Relaxed structures: Im-3m W(110) on P-6m2 InSe(0001)

8 cells of W(110) on 4 of InSe(0001), with [3-31] along [1-100]; the film is strained by +2.5% and −2.9% in the plane and +0.3% along its normal. The learned potential PET-MAD placed the film on the substrate, for up to three pairs of terminations. DFT then relaxed up to 6 Å on each side of the interface, with the rest of the substrate held and the rest of the film rigid, and the same atoms of each slab alone.

The interface (In32Se32W48), relaxed in r2SCAN+rVV10:
112
Lattice="0 6.9732 0 -8.0519 0 0 0 0 57.6" pbc="T T F"
Se -8.047 0.007 6.65
Se -4.021 0.007 6.65
Se -6.034 3.493 6.65
Se -2.008 3.493 6.65
In -8.047 2.331 7.921
In -4.021 2.331 7.921
In -6.034 5.817 7.921
In -2.008 5.817 7.921
In -4.026 2.324 10.711
In 0 2.324 10.711
In -6.039 5.811 10.711
In -2.013 5.811 10.711
Se -4.026 0 11.979
Se 0 0 11.979
Se -6.039 3.487 11.979
Se -2.013 3.487 11.979
Se -6.039 1.162 15.1
Se -2.013 1.162 15.1
Se -4.026 4.649 15.1
Se 0 4.649 15.1
In -4.026 0 16.368
In 0 0 16.368
In -6.039 3.487 16.368
In -2.013 3.487 16.368
In -4.026 0 19.156
In 0 0 19.156
In -6.039 3.487 19.156
In -2.013 3.487 19.156
Se -6.039 1.162 20.424
Se -2.013 1.162 20.424
Se -4.026 4.649 20.424
Se 0 4.649 20.424
Se -4.026 0 23.546
Se 0 0 23.546
Se -6.039 3.487 23.546
Se -2.013 3.487 23.546
In -4.026 2.324 24.813
In 0 2.324 24.813
In -6.039 5.811 24.813
In -2.013 5.811 24.813
In -4.026 2.324 27.601
In 0 2.324 27.601
In -6.039 5.811 27.601
In -2.013 5.811 27.601
Se -4.026 0 28.869
Se 0 0 28.869
Se -6.039 3.487 28.869
Se -2.013 3.487 28.869
Se -6.039 1.162 31.991
Se -2.013 1.162 31.991
Se -4.026 4.649 31.991
Se 0 4.649 31.991
In -6.028 3.444 33.25
In -0.038 0.024 33.315
In -2.021 3.454 33.296
In -4.037 6.953 33.352
In -8.009 3.883 35.339
In -6.287 0.221 35.553
In -3.83 2.1 35.636
In -8.04 5.82 37.517
Se -3.147 0.097 37.84
Se -7.428 1.909 37.911
Se -2.255 3.621 38.022
Se -5.357 4.403 38.047
W -1.778 5.773 39.793
W -4.746 6.637 39.847
W -2.771 1.483 39.915
W -5.808 2.313 39.903
W -0.688 3.142 39.906
W -7.807 0.482 39.969
W -3.783 3.982 39.994
W -6.793 4.935 40.04
W -6.282 0.117 42.14
W -1.258 0.975 42.115
W -4.268 1.845 42.124
W -3.278 6.219 42.08
W -7.272 2.711 42.155
W -2.247 3.607 42.169
W -5.293 4.473 42.19
W -0.281 5.329 42.169
W -7.797 0.546 44.376
W -2.769 1.407 44.367
W -5.785 2.283 44.379
W -0.754 3.149 44.383
W -3.768 4.035 44.376
W -6.795 4.907 44.384
W -1.765 5.784 44.375
W -4.78 6.653 44.374
W -6.29 0.11 46.618
W -1.258 0.982 46.618
W -4.277 1.853 46.618
W -7.296 2.725 46.618
W -2.264 3.597 46.618
W -5.283 4.468 46.618
W -0.251 5.34 46.618
W -3.271 6.212 46.618
W -7.798 0.544 48.849
W -2.765 1.416 48.849
W -5.785 2.287 48.849
W -0.752 3.159 48.849
W -3.772 4.031 48.849
W -6.791 4.902 48.849
W -1.759 5.774 48.849
W -4.778 6.646 48.849
W -6.284 0.104 51.003
W -1.251 0.976 51.003
W -4.271 1.847 51.003
W -7.29 2.719 51.003
W -2.258 3.59 51.003
W -5.277 4.462 51.003
W -0.245 5.334 51.003
W -3.264 6.205 51.003

The strained slab of Im-3m W(110) alone (W48), relaxed in r2SCAN+rVV10:
48
Lattice="0 6.9732 0 -8.0519 0 0 0 0 25.6" pbc="T T F"
W -7.808 0.525 7.265
W -2.776 1.397 7.265
W -5.795 2.269 7.265
W -0.763 3.14 7.265
W -3.783 4.012 7.265
W -6.802 4.883 7.265
W -1.77 5.755 7.265
W -4.789 6.627 7.265
W -6.301 0.09 9.434
W -1.268 0.962 9.435
W -4.287 1.834 9.435
W -7.307 2.705 9.435
W -2.275 3.577 9.435
W -5.294 4.449 9.435
W -0.262 5.32 9.435
W -3.281 6.192 9.435
W -7.811 0.527 11.683
W -2.779 1.398 11.683
W -5.798 2.27 11.683
W -0.766 3.142 11.683
W -3.785 4.013 11.683
W -6.805 4.885 11.683
W -1.772 5.757 11.683
W -4.792 6.628 11.683
W -6.302 0.091 13.922
W -1.269 0.963 13.922
W -4.289 1.835 13.922
W -7.308 2.706 13.922
W -2.276 3.578 13.922
W -5.295 4.45 13.922
W -0.263 5.321 13.922
W -3.282 6.193 13.922
W -7.81 0.525 16.154
W -2.777 1.397 16.154
W -5.797 2.269 16.154
W -0.764 3.14 16.154
W -3.784 4.012 16.154
W -6.803 4.884 16.154
W -1.771 5.755 16.154
W -4.79 6.627 16.154
W -6.295 0.085 18.307
W -1.263 0.957 18.307
W -4.282 1.828 18.307
W -7.302 2.7 18.307
W -2.269 3.572 18.307
W -5.289 4.443 18.307
W -0.256 5.315 18.307
W -3.276 6.187 18.307
